Relaxed structures from a DFT study of In on Si's site at the C core of the basal 30° Shockley partial in SiC (P63mc)

They can include metastable forms and reference structures, such as a clean host or a free molecule. Learned potentials proposed many of the starting structures, and made any amorphous part.

The defect in the dipole's cell (C448InSi447, charge -1), relaxed in r2SCAN:
896
Lattice="19.1785 -20.1684 -0.681 18.2296 20.1684 0.7312 0 0 12.3107" pbc="T T T"
Si 20.816 -2.199 0.128
C 15.402 -0.328 0.078
C 17.268 -17.957 0.196
Si 20.839 -17.334 0.203
C 20.896 -5.353 0.239
Si 19.104 -4.729 0.223
C 19.052 -2.834 0.151
C 24.431 -2.799 0.183
Si 15.489 -2.217 0.18
Si 26.207 -2.137 0.196
C 15.552 -15.435 0.286
C 20.887 -15.441 0.255
Si 19.115 -14.81 0.263
C 19.14 -12.913 0.292
C 24.495 -12.91 0.321
Si 15.585 -12.29 0.324
Si 20.926 -12.289 0.294
C 15.593 -10.407 0.322
C 20.932 -10.396 0.304
Si 17.369 -9.773 0.3
Si 22.714 -9.76 0.326
C 12.033 -7.899 0.348
C 17.362 -7.88 0.281
C 22.705 -7.858 0.318
Si 15.582 -7.262 0.292
Si 20.918 -7.243 0.283
C 15.562 -5.377 0.262
Si 13.779 -4.756 0.298
Si 24.472 -4.695 0.277
C 13.741 -2.862 0.258
Si 10.27 -2.338 0.281
C 13.806 -12.907 0.362
C 10.257 -10.397 0.422
C 26.287 -10.394 0.39
Si 12.036 -9.778 0.37
Si 10.251 -7.289 0.408
Si 26.284 -7.208 0.395
C 10.248 -5.421 0.406
C 26.28 -5.296 0.36
Si 28.071 -9.762 0.457
C 28.066 -7.849 0.481
Si 8.477 -4.776 0.49
Si 29.895 -4.697 0.546
C 8.484 -2.897 0.532
C 31.673 -5.347 0.6
C 29.939 -2.8 0.605
C 3.216 -2.848 0.67
Si 5.002 -2.227 0.653
Si 31.753 -2.191 0.692
In 8.748 0.25 0.687
C 5.075 -0.333 0.757
C 31.878 -0.296 0.839
Si 3.331 0.309 0.783
Si 35.42 0.321 0.842
Si 30.142 0.344 0.911
C 3.426 2.202 0.885
C 30.201 2.241 1.026
Si 7.064 2.828 0.974
Si 33.739 2.845 0.963
C 7.073 4.727 1.013
Si 5.298 5.355 0.975
Si 7.11 7.869 1.049
C 8.871 2.366 1.078
Si 28.48 2.97 1.141
Si 10.698 5.316 1.14
Si 32.017 5.373 1.069
C 10.692 7.23 1.135
C 28.49 4.825 1.161
Si 26.71 5.418 1.238
C 26.708 7.293 1.229
Si 12.474 7.86 1.212
Si 28.488 7.901 1.169
C 12.467 9.762 1.221
Si 24.926 10.395 1.224
C 24.927 12.273 1.219
C 24.998 2.251 1.314
C 12.497 4.691 1.265
C 23.182 4.751 1.32
Si 16.076 5.351 1.329
Si 21.404 5.371 1.341
C 16.053 7.248 1.287
C 21.384 7.263 1.309
Si 17.828 7.876 1.305
Si 23.153 7.894 1.283
C 17.819 9.766 1.294
C 23.149 9.772 1.264
Si 14.25 10.394 1.265
Si 19.597 10.398 1.292
C 14.254 12.295 1.285
C 19.603 12.291 1.3
Si 12.473 12.926 1.252
Si 17.829 12.916 1.31
Si 23.157 12.903 1.268
C 17.852 14.805 1.342
C 23.17 14.779 1.301
Si 16.082 15.44 1.342
Si 21.41 15.43 1.339
Si 25.073 0.352 1.435
C 14.343 2.194 1.421
C 19.708 2.216 1.425
Si 12.519 2.788 1.355
Si 17.918 2.837 1.424
Si 23.223 2.864 1.369
C 17.866 4.727 1.358
C 16.13 17.335 1.403
Si 17.922 17.964 1.421
C 23.343 -0.298 1.524
Si 19.807 0.32 1.531
C 17.998 19.859 1.501
C 18.062 -0.322 1.569
Si 14.448 0.301 1.589
C 19.929 -17.958 1.727
Si 18.167 -17.329 1.743
C 16.394 -2.846 1.72
C 21.73 -2.822 1.691
Si 18.149 -2.21 1.678
Si 23.5 -2.181 1.687
C 12.661 -0.346 1.68
C 18.214 -15.439 1.796
Si 16.447 -14.806 1.825
Si 21.792 -14.813 1.805
C 21.816 -12.912 1.833
Si 18.252 -12.29 1.835
C 18.26 -10.402 1.838
Si 20.039 -9.767 1.839
C 14.694 -7.883 1.84
C 20.03 -7.871 1.823
Si 18.247 -7.253 1.813
C 18.225 -5.365 1.774
C 23.581 -5.332 1.819
Si 16.439 -4.739 1.783
Si 21.781 -4.717 1.772
C 27.206 -2.72 1.816
Si 12.822 -2.23 1.789
C 16.471 -12.914 1.854
Si 12.924 -12.278 1.911
Si 23.604 -12.287 1.858
C 12.928 -10.402 1.901
C 23.608 -10.389 1.874
Si 14.702 -9.773 1.862
Si 25.393 -9.755 1.919
C 25.387 -7.843 1.923
Si 12.912 -7.268 1.874
Si 23.597 -7.228 1.862
C 12.894 -5.383 1.854
Si 11.111 -4.758 1.927
Si 27.191 -4.652 1.905
C 11.066 -2.833 1.925
Si 9.364 -9.778 1.969
C 9.361 -7.905 1.954
Si 7.588 -7.278 2.016
Si 28.966 -7.22 2.038
C 7.596 -5.406 2.04
C 28.975 -5.314 2.054
Si 5.833 -4.757 2.105
Si 7.642 -2.26 2.15
Si 29.051 -2.159 2.145
Si 32.582 -4.72 2.163
C 5.859 -2.875 2.171
C 32.631 -2.823 2.23
Si 2.348 -2.208 2.22
Si 34.431 -2.2 2.27
C 2.415 -0.313 2.301
Si 0.666 0.319 2.321
Si 5.99 0.285 2.323
Si 27.635 0.549 2.347
C 7.679 -0.426 2.414
C 34.518 -0.305 2.369
Si 32.761 0.329 2.404
Si 4.345 2.824 2.443
C 29.273 -0.293 2.456
C 6.118 2.185 2.465
C 32.844 2.219 2.497
C 4.389 4.722 2.498
Si 31.092 2.86 2.566
C 31.125 4.748 2.614
Si 8.001 5.33 2.576
C 8.007 7.242 2.596
C 27.619 2.367 2.704
Si 9.776 2.795 2.658
C 9.803 4.704 2.67
Si 29.37 5.416 2.692
C 29.377 7.292 2.7
Si 9.794 7.86 2.665
C 9.788 9.767 2.687
Si 25.851 2.916 2.823
C 25.827 4.788 2.796
Si 13.393 5.333 2.805
Si 24.054 5.395 2.843
C 13.376 7.238 2.767
C 24.043 7.279 2.819
Si 15.154 7.869 2.814
Si 20.493 7.883 2.846
Si 25.817 7.9 2.774
C 15.145 9.763 2.81
C 20.485 9.768 2.829
C 25.815 9.772 2.755
Si 11.571 10.399 2.751
Si 16.926 10.396 2.831
Si 22.262 10.4 2.808
C 11.57 12.307 2.776
C 16.932 12.292 2.844
C 22.266 12.285 2.811
Si 15.154 12.918 2.833
Si 20.496 12.914 2.84
C 11.604 2.154 2.903
C 22.357 2.229 2.928
Si 15.238 2.825 2.948
Si 20.577 2.847 2.95
C 15.192 4.717 2.869
C 20.528 4.735 2.892
Si 18.745 5.361 2.889
C 18.721 7.255 2.851
C 15.178 14.81 2.865
C 20.515 14.799 2.872
Si 18.749 15.437 2.891
C 18.792 17.33 2.95
C 26.054 -0.247 2.989
Si 22.446 0.335 3.043
C 17.04 2.207 2.972
C 15.404 -0.334 3.12
C 20.701 -0.312 3.088
Si 17.149 0.311 3.081
C 19.051 -2.834 3.231
Si 15.489 -2.222 3.246
Si 20.814 -2.199 3.208
C 17.268 -17.956 3.273
Si 20.834 -17.33 3.28
C 20.884 -15.439 3.334
Si 19.113 -14.808 3.341
C 15.563 -5.377 3.336
C 20.895 -5.353 3.318
Si 19.103 -4.729 3.302
C 13.742 -2.867 3.316
C 24.448 -2.786 3.259
Si 26.236 -2.117 3.28
Si 11.774 0.265 3.28
C 15.552 -15.435 3.363
C 13.806 -12.906 3.439
C 19.139 -12.912 3.37
C 24.499 -12.917 3.398
Si 15.585 -12.289 3.399
Si 20.925 -12.289 3.373
C 15.592 -10.406 3.396
C 20.931 -10.396 3.382
Si 12.037 -9.778 3.446
Si 17.369 -9.773 3.377
Si 22.713 -9.761 3.405
C 12.034 -7.898 3.425
C 17.362 -7.88 3.357
C 22.705 -7.859 3.397
Si 15.581 -7.262 3.369
Si 20.917 -7.244 3.361
C 26.282 -5.296 3.436
Si 13.78 -4.757 3.371
Si 24.479 -4.688 3.355
C 10.257 -10.395 3.5
C 26.287 -10.395 3.469
Si 28.071 -9.761 3.535
Si 10.253 -7.291 3.476
Si 26.285 -7.208 3.472
C 10.25 -5.425 3.478
C 28.067 -7.849 3.558
Si 8.477 -4.8 3.581
Si 29.894 -4.698 3.628
Si 10.22 -2.315 3.579
C 31.672 -5.347 3.678
C 8.477 -2.939 3.655
C 3.212 -2.847 3.744
C 29.935 -2.801 3.695
Si 4.991 -2.218 3.727
Si 31.748 -2.186 3.777
C 5.039 -0.323 3.829
C 31.858 -0.293 3.935
Si 3.309 0.315 3.856
Si 8.558 0.254 3.895
Si 35.421 0.322 3.919
Si 30.101 0.352 4.006
C 3.42 2.207 3.961
Si 7.035 2.806 4.041
Si 33.739 2.846 4.04
C 8.811 2.147 4.115
C 30.204 2.239 4.11
C 7.081 4.705 4.09
Si 5.299 5.347 4.053
Si 32.018 5.373 4.146
Si 7.111 7.868 4.128
C 10.204 -0.506 4.158
Si 28.474 2.926 4.228
C 28.486 4.8 4.243
Si 10.704 5.325 4.221
C 10.696 7.236 4.218
Si 28.487 7.903 4.247
C 12.505 4.699 4.339
Si 26.712 5.413 4.317
C 26.709 7.291 4.307
Si 12.476 7.862 4.292
C 12.468 9.763 4.299
C 23.149 9.772 4.341
Si 14.251 10.394 4.343
Si 24.926 10.397 4.301
C 24.928 12.276 4.294
Si 12.473 12.926 4.33
Si 23.157 12.906 4.344
C 24.998 2.26 4.388
Si 12.535 2.802 4.427
Si 23.224 2.865 4.444
C 17.865 4.725 4.436
C 23.182 4.752 4.397
Si 16.075 5.349 4.407
Si 21.404 5.372 4.418
C 16.053 7.247 4.364
C 21.384 7.263 4.386
Si 17.828 7.876 4.383
Si 23.154 7.895 4.36
C 17.818 9.766 4.371
Si 19.597 10.398 4.37
C 14.254 12.295 4.363
C 19.603 12.291 4.378
Si 17.828 12.916 4.388
C 17.852 14.805 4.42
C 23.17 14.785 4.375
Si 16.082 15.44 4.419
Si 21.409 15.431 4.415
Si 25.113 0.369 4.496
C 14.359 2.194 4.493
C 19.705 2.215 4.503
Si 17.916 2.835 4.502
C 16.131 17.334 4.481
Si 17.922 17.965 4.499
C 18.044 -0.32 4.646
C 23.364 -0.289 4.584
Si 14.533 0.298 4.65
Si 19.797 0.319 4.609
C 17.999 19.86 4.58
C 12.843 -0.365 4.731
C 19.929 -17.958 4.806
Si 18.166 -17.329 4.822
Si 21.783 -4.716 4.849
C 16.385 -2.844 4.798
C 21.734 -2.82 4.765
Si 18.143 -2.209 4.755
Si 23.505 -2.174 4.759
C 18.214 -15.439 4.875
Si 16.446 -14.806 4.903
Si 21.79 -14.811 4.883
C 16.47 -12.913 4.931
C 21.817 -12.911 4.911
Si 18.251 -12.29 4.913
Si 23.607 -12.292 4.936
C 18.259 -10.402 4.916
Si 14.707 -9.779 4.94
Si 20.038 -9.768 4.917
C 14.706 -7.897 4.918
C 20.029 -7.871 4.901
Si 18.245 -7.253 4.89
Si 23.597 -7.228 4.939
C 12.928 -5.423 4.932
C 18.222 -5.365 4.852
C 23.582 -5.333 4.893
Si 16.435 -4.738 4.861
C 27.197 -2.73 4.897
Si 12.871 -2.26 4.863
Si 12.924 -12.277 4.987
C 12.929 -10.401 4.979
C 23.609 -10.393 4.952
Si 9.365 -9.775 5.047
Si 25.393 -9.756 4.997
C 9.364 -7.898 5.031
C 25.388 -7.843 5.001
Si 12.929 -7.289 4.952
Si 11.152 -4.84 5.002
Si 27.188 -4.656 4.983
C 11.168 -3.011 4.999
Si 7.586 -7.283 5.096
Si 28.965 -7.221 5.116
C 7.587 -5.415 5.121
C 28.973 -5.318 5.132
Si 5.828 -4.757 5.182
Si 32.583 -4.721 5.24
C 5.841 -2.871 5.247
Si 7.603 -2.25 5.205
Si 29.022 -2.147 5.224
C 32.635 -2.826 5.306
Si 2.35 -2.207 5.3
Si 34.433 -2.2 5.346
C 7.606 -0.358 5.355
C 2.419 -0.312 5.387
C 34.524 -0.305 5.444
Si 0.666 0.318 5.404
Si 5.92 0.301 5.391
C 29.161 -0.262 5.517
Si 32.772 0.331 5.473
C 6.098 2.191 5.544
Si 4.333 2.832 5.523
C 32.847 2.221 5.575
Si 31.096 2.862 5.64
C 4.387 4.724 5.576
Si 8.004 5.314 5.65
Si 9.796 2.742 5.704
C 9.8 4.662 5.72
C 31.126 4.75 5.69
C 8.01 7.23 5.672
Si 9.795 7.859 5.743
C 27.59 2.371 5.777
Si 29.371 5.418 5.761
C 13.377 7.235 5.846
C 29.378 7.293 5.774
C 9.787 9.765 5.765
C 25.816 9.774 5.832
Si 11.57 10.398 5.829
C 10.245 -0.519 5.902
Si 25.837 2.927 5.898
C 15.192 4.715 5.95
C 25.821 4.795 5.875
Si 13.395 5.33 5.886
Si 24.051 5.398 5.92
C 18.722 7.255 5.928
C 24.042 7.281 5.897
Si 15.155 7.868 5.892
Si 20.494 7.883 5.923
Si 25.817 7.901 5.851
C 15.145 9.762 5.887
C 20.486 9.769 5.907
Si 16.926 10.395 5.908
Si 22.262 10.4 5.886
C 11.57 12.306 5.854
C 16.932 12.292 5.922
C 22.267 12.287 5.888
Si 15.154 12.917 5.911
Si 20.496 12.915 5.917
C 15.179 14.809 5.943
C 25.947 -0.285 6.045
C 11.641 2.156 5.958
C 22.361 2.229 6.004
Si 15.237 2.823 6.028
Si 20.579 2.846 6.026
C 20.529 4.735 5.969
Si 18.746 5.36 5.966
C 20.516 14.8 5.95
Si 18.75 15.437 5.969
C 18.793 17.331 6.028
Si 22.458 0.335 6.11
Si 27.589 0.553 6.141
C 17.039 2.207 6.054
C 15.4 -0.331 6.227
C 20.71 -0.312 6.16
Si 11.871 0.262 6.189
Si 17.147 0.311 6.177
C 19.054 -2.835 6.305
C 24.431 -2.799 6.338
Si 15.492 -2.22 6.334
Si 20.817 -2.2 6.283
C 17.267 -17.956 6.352
Si 20.835 -17.333 6.36
C 15.551 -15.435 6.442
C 20.886 -15.441 6.411
Si 19.114 -14.809 6.419
C 19.14 -12.913 6.447
C 17.362 -7.881 6.436
Si 15.582 -7.263 6.447
Si 20.918 -7.244 6.438
C 15.564 -5.379 6.417
C 20.897 -5.353 6.394
Si 19.105 -4.729 6.378
Si 24.472 -4.695 6.433
C 13.746 -2.867 6.411
Si 26.208 -2.137 6.351
C 13.805 -12.907 6.517
C 24.503 -12.924 6.476
Si 15.585 -12.29 6.478
Si 20.926 -12.29 6.451
C 15.593 -10.406 6.476
C 20.932 -10.397 6.46
C 26.288 -10.398 6.546
Si 12.037 -9.779 6.525
Si 17.369 -9.773 6.456
Si 22.714 -9.762 6.482
C 12.034 -7.899 6.503
C 22.706 -7.859 6.474
C 26.28 -5.296 6.515
Si 13.782 -4.759 6.453
Si 10.25 -2.326 6.476
C 10.257 -10.398 6.576
Si 28.07 -9.762 6.613
C 28.066 -7.849 6.637
Si 10.252 -7.293 6.562
Si 26.284 -7.208 6.551
C 10.249 -5.425 6.561
Si 8.479 -4.792 6.644
Si 29.895 -4.697 6.701
C 8.488 -2.918 6.688
C 31.673 -5.347 6.755
C 3.216 -2.846 6.826
C 29.939 -2.8 6.761
Si 4.997 -2.221 6.812
Si 31.753 -2.191 6.848
Si 8.667 0.244 6.771
C 5.063 -0.329 6.923
Si 3.319 0.311 6.946
C 31.878 -0.296 6.994
Si 35.415 0.322 6.998
C 3.423 2.203 7.042
Si 30.141 0.344 7.067
Si 7.054 2.783 7.112
Si 33.738 2.845 7.119
Si 5.306 5.337 7.13
C 8.853 2.117 7.168
C 30.201 2.241 7.181
C 7.092 4.687 7.165
Si 32.017 5.373 7.224
Si 7.113 7.863 7.205
Si 28.479 2.97 7.296
C 28.49 4.825 7.317
Si 10.698 5.298 7.292
C 10.692 7.218 7.29
Si 28.488 7.9 7.324
C 12.501 4.688 7.419
Si 26.709 5.418 7.394
C 16.055 7.248 7.442
C 26.708 7.293 7.384
Si 12.474 7.856 7.368
Si 23.153 7.894 7.438
C 12.466 9.759 7.376
C 17.819 9.766 7.449
C 23.149 9.771 7.419
Si 14.25 10.392 7.42
Si 19.597 10.398 7.448
Si 24.925 10.394 7.379
C 14.254 12.294 7.44
C 24.926 12.272 7.373
Si 12.473 12.926 7.407
Si 23.158 12.907 7.423
C 24.998 2.251 7.469
Si 12.526 2.786 7.51
Si 23.223 2.863 7.525
C 17.868 4.727 7.512
C 23.182 4.751 7.475
Si 16.079 5.351 7.484
Si 21.404 5.371 7.496
C 21.384 7.262 7.464
Si 17.829 7.876 7.461
C 19.603 12.291 7.455
Si 17.828 12.916 7.465
C 17.851 14.805 7.497
C 23.172 14.788 7.455
Si 16.081 15.44 7.497
Si 21.41 15.431 7.494
Si 25.073 0.352 7.591
C 14.347 2.19 7.574
C 19.709 2.215 7.58
Si 17.92 2.837 7.578
C 16.128 17.335 7.559
Si 17.919 17.965 7.577
C 18.067 -0.322 7.719
C 23.343 -0.297 7.679
Si 14.461 0.296 7.741
Si 19.81 0.32 7.683
C 17.991 19.86 7.658
C 21.73 -2.822 7.846
Si 18.151 -2.21 7.832
Si 23.5 -2.181 7.842
C 12.681 -0.358 7.824
C 19.928 -17.958 7.884
Si 18.166 -17.328 7.899
C 18.227 -5.366 7.929
Si 16.442 -4.741 7.938
Si 21.781 -4.717 7.927
C 16.398 -2.848 7.873
Si 12.833 -2.242 7.942
C 18.214 -15.439 7.952
Si 16.446 -14.806 7.98
Si 21.796 -14.817 7.96
C 16.471 -12.914 8.009
C 21.819 -12.915 7.988
Si 18.252 -12.291 7.99
Si 23.608 -12.294 8.013
C 18.26 -10.403 7.994
C 23.61 -10.394 8.028
Si 14.703 -9.775 8.018
Si 20.039 -9.768 7.994
C 14.697 -7.886 7.996
C 20.031 -7.872 7.979
Si 12.914 -7.273 8.03
Si 18.248 -7.254 7.968
Si 23.597 -7.228 8.017
C 12.899 -5.39 8.009
C 23.581 -5.333 7.974
C 27.206 -2.719 7.971
Si 12.924 -12.279 8.066
C 12.928 -10.403 8.056
Si 9.363 -9.782 8.123
Si 25.393 -9.757 8.074
C 9.36 -7.911 8.106
C 25.387 -7.844 8.078
Si 11.117 -4.773 8.081
Si 27.191 -4.652 8.06
C 11.079 -2.857 8.074
Si 7.587 -7.284 8.17
Si 28.965 -7.22 8.193
C 7.595 -5.415 8.191
C 28.975 -5.314 8.209
Si 5.839 -4.753 8.26
Si 32.582 -4.72 8.318
C 5.875 -2.861 8.322
Si 7.671 -2.264 8.271
Si 29.051 -2.159 8.301
C 7.836 -0.374 8.348
C 32.631 -2.823 8.386
Si 2.344 -2.208 8.376
Si 34.43 -2.2 8.425
C 2.403 -0.314 8.455
C 34.516 -0.305 8.526
Si 0.659 0.319 8.477
Si 6.03 0.278 8.451
Si 27.634 0.549 8.502
C 29.273 -0.293 8.611
Si 32.76 0.33 8.56
C 6.13 2.17 8.62
Si 4.35 2.815 8.6
C 32.843 2.219 8.653
Si 31.092 2.86 8.722
C 4.397 4.713 8.653
Si 8.005 5.308 8.73
C 8.01 7.226 8.75
Si 9.785 2.721 8.801
C 9.796 4.649 8.797
C 31.124 4.748 8.769
Si 29.37 5.416 8.848
Si 9.794 7.856 8.816
C 9.787 9.763 8.84
C 27.619 2.367 8.859
C 13.378 7.235 8.921
C 29.376 7.292 8.855
Si 25.817 7.899 8.93
C 25.814 9.77 8.91
Si 11.57 10.397 8.906
C 11.57 12.305 8.931
C 11.618 2.133 9.05
Si 25.851 2.916 8.978
C 15.195 4.716 9.023
C 20.528 4.735 9.047
C 25.827 4.788 8.951
Si 13.397 5.331 8.959
Si 18.745 5.36 9.045
Si 24.054 5.395 8.998
C 18.721 7.255 9.006
C 24.042 7.278 8.974
Si 15.155 7.868 8.969
Si 20.493 7.883 9.001
C 15.145 9.762 8.965
C 20.486 9.768 8.985
Si 16.926 10.395 8.986
Si 22.262 10.4 8.963
C 16.932 12.292 8.999
C 22.266 12.286 8.964
Si 15.153 12.917 8.989
Si 20.495 12.914 8.994
C 15.178 14.809 9.02
C 20.514 14.799 9.026
Si 18.749 15.436 9.045
C 26.054 -0.247 9.144
C 17.044 2.207 9.126
C 22.357 2.229 9.083
Si 15.243 2.825 9.102
Si 20.577 2.847 9.105
C 18.79 17.329 9.104
C 20.701 -0.311 9.243
Si 17.16 0.311 9.232
Si 22.446 0.335 9.199
C 15.424 -0.335 9.267
C 17.268 -17.956 9.429
Si 20.84 -17.333 9.435
C 19.051 -2.834 9.387
C 24.448 -2.786 9.415
Si 15.496 -2.223 9.399
Si 20.814 -2.199 9.364
Si 26.235 -2.117 9.435
Si 11.815 0.242 9.419
C 15.552 -15.435 9.519
C 20.887 -15.441 9.488
Si 19.115 -14.81 9.496
C 19.141 -12.914 9.525
Si 20.926 -12.291 9.527
C 20.932 -10.398 9.537
Si 17.369 -9.774 9.532
C 17.363 -7.882 9.512
Si 15.584 -7.264 9.525
Si 20.917 -7.244 9.516
C 15.567 -5.38 9.491
C 20.896 -5.353 9.473
Si 13.785 -4.763 9.526
Si 19.104 -4.729 9.458
Si 24.478 -4.689 9.51
C 13.752 -2.874 9.467
C 13.806 -12.907 9.594
C 24.501 -12.921 9.555
Si 15.585 -12.291 9.555
C 15.593 -10.408 9.551
C 26.288 -10.397 9.622
Si 12.038 -9.781 9.601
Si 22.713 -9.761 9.559
C 12.036 -7.903 9.58
C 22.705 -7.86 9.551
Si 10.252 -7.302 9.628
Si 26.285 -7.208 9.627
C 10.249 -5.443 9.626
C 26.282 -5.296 9.591
C 10.256 -10.396 9.655
Si 28.071 -9.763 9.689
C 28.067 -7.85 9.713
Si 8.479 -4.809 9.728
Si 10.242 -2.349 9.712
C 31.672 -5.348 9.833
Si 29.894 -4.698 9.784
C 8.485 -2.95 9.783
C 3.214 -2.848 9.894
C 29.935 -2.801 9.851
Si 4.995 -2.222 9.88
Si 31.748 -2.186 9.932
C 5.051 -0.328 9.949
Si 8.611 0.228 9.994
Si 3.318 0.311 9.994
C 31.858 -0.293 10.091
Si 35.421 0.321 10.076
C 3.428 2.203 10.117
Si 30.101 0.352 10.162
Si 7.051 2.79 10.203
Si 33.739 2.845 10.196
C 7.088 4.694 10.246
Si 5.306 5.34 10.21
C 10.264 -0.545 10.258
C 8.828 2.127 10.274
C 30.204 2.239 10.265
Si 32.018 5.373 10.301
Si 7.113 7.865 10.282
Si 28.474 2.926 10.383
C 28.485 4.8 10.398
Si 10.705 5.314 10.359
C 10.696 7.229 10.36
Si 12.476 7.859 10.443
Si 28.487 7.902 10.402
C 24.998 2.26 10.543
C 12.507 4.693 10.488
Si 26.712 5.412 10.472
C 16.053 7.247 10.52
C 21.384 7.263 10.542
C 26.709 7.29 10.462
Si 17.827 7.876 10.539
Si 23.153 7.894 10.515
C 12.467 9.761 10.454
C 17.818 9.765 10.527
C 23.149 9.772 10.496
Si 14.25 10.393 10.498
Si 19.597 10.398 10.526
Si 24.926 10.396 10.457
C 14.254 12.294 10.518
C 19.603 12.291 10.533
C 24.928 12.274 10.45
Si 12.473 12.926 10.485
Si 17.828 12.916 10.543
Si 23.158 12.905 10.497
C 23.171 14.783 10.525
C 14.367 2.196 10.645
Si 12.538 2.794 10.582
Si 23.224 2.865 10.6
C 17.865 4.725 10.591
C 23.182 4.752 10.553
Si 16.075 5.349 10.563
Si 21.404 5.372 10.574
C 17.852 14.805 10.575
Si 16.082 15.439 10.575
Si 21.409 15.43 10.568
C 16.131 17.334 10.636
C 23.363 -0.289 10.739
Si 25.112 0.369 10.651
C 19.706 2.215 10.659
Si 17.916 2.835 10.658
Si 17.921 17.964 10.654
C 17.998 19.859 10.736
C 18.046 -0.32 10.804
Si 14.562 0.301 10.796
Si 19.799 0.32 10.765
C 21.734 -2.82 10.921
Si 18.143 -2.209 10.912
Si 23.505 -2.174 10.914
C 12.892 -0.364 10.863
C 19.932 -17.96 10.96
Si 18.169 -17.33 10.976
C 18.215 -15.44 11.029
Si 21.793 -14.813 11.037
Si 18.245 -7.253 11.046
C 18.223 -5.365 11.008
C 23.582 -5.333 11.048
Si 16.435 -4.738 11.017
Si 21.783 -4.716 11.004
C 16.385 -2.843 10.955
Si 12.874 -2.263 11.011
Si 16.447 -14.807 11.058
C 16.47 -12.914 11.087
C 21.817 -12.913 11.065
Si 12.924 -12.278 11.143
Si 18.252 -12.291 11.068
Si 23.605 -12.289 11.089
C 12.929 -10.402 11.135
C 18.259 -10.402 11.072
C 23.609 -10.39 11.105
Si 14.709 -9.781 11.096
Si 20.038 -9.768 11.072
C 14.709 -7.901 11.073
C 20.029 -7.871 11.057
Si 12.933 -7.296 11.107
Si 23.597 -7.228 11.093
C 12.936 -5.435 11.086
Si 11.159 -4.866 11.148
Si 27.188 -4.656 11.138
C 11.184 -3.056 11.126
C 27.197 -2.73 11.052
Si 9.365 -9.776 11.203
Si 25.394 -9.755 11.151
C 9.364 -7.9 11.187
C 25.388 -7.842 11.155
Si 7.588 -7.281 11.252
Si 28.965 -7.222 11.271
C 7.589 -5.414 11.275
C 28.973 -5.318 11.287
Si 5.823 -4.767 11.337
Si 7.592 -2.275 11.325
C 7.557 -0.445 11.307
Si 32.584 -4.721 11.395
C 5.83 -2.895 11.398
Si 29.022 -2.147 11.38
C 32.636 -2.826 11.461
Si 2.354 -2.209 11.453
Si 34.433 -2.2 11.501
C 2.431 -0.314 11.533
Si 5.943 0.283 11.519
C 34.524 -0.306 11.6
Si 0.674 0.317 11.556
Si 32.773 0.331 11.629
C 29.161 -0.262 11.672
C 6.119 2.183 11.705
C 32.847 2.22 11.73
Si 4.349 2.825 11.68
C 4.39 4.721 11.732
Si 31.096 2.862 11.796
C 31.126 4.75 11.846
Si 8.005 5.323 11.807
C 8.009 7.237 11.826
C 10.397 -0.616 11.894
C 27.59 2.371 11.933
Si 9.805 2.782 11.883
C 9.81 4.695 11.862
Si 29.371 5.418 11.917
C 29.377 7.293 11.93
Si 9.795 7.857 11.893
C 9.788 9.765 11.918
C 25.821 4.795 12.031
Si 13.391 5.328 12.041
C 13.374 7.234 12
Si 15.153 7.867 12.047
Si 25.817 7.901 12.006
C 15.145 9.761 12.043
C 25.816 9.773 11.988
Si 11.571 10.398 11.983
Si 22.262 10.4 12.04
C 11.57 12.306 12.009
C 22.267 12.286 12.042
C 11.647 2.156 12.112
Si 25.837 2.927 12.053
C 15.19 4.716 12.105
C 20.529 4.735 12.124
Si 18.746 5.36 12.122
Si 24.051 5.398 12.076
C 18.721 7.255 12.084
C 24.041 7.281 12.052
Si 20.493 7.883 12.079
C 20.486 9.768 12.062
Si 16.926 10.395 12.063
C 16.932 12.292 12.077
Si 15.154 12.917 12.066
Si 20.496 12.914 12.072
C 15.179 14.809 12.098
C 20.517 14.8 12.104
Si 18.751 15.437 12.123
C 25.947 -0.285 12.2
C 17.039 2.207 12.21
C 22.361 2.229 12.16
Si 15.236 2.824 12.184
Si 20.579 2.846 12.182
C 18.795 17.331 12.182
C 20.709 -0.312 12.317
Si 11.904 0.254 12.315
Si 17.148 0.312 12.336
Si 22.457 0.335 12.266
Si 27.589 0.553 12.296
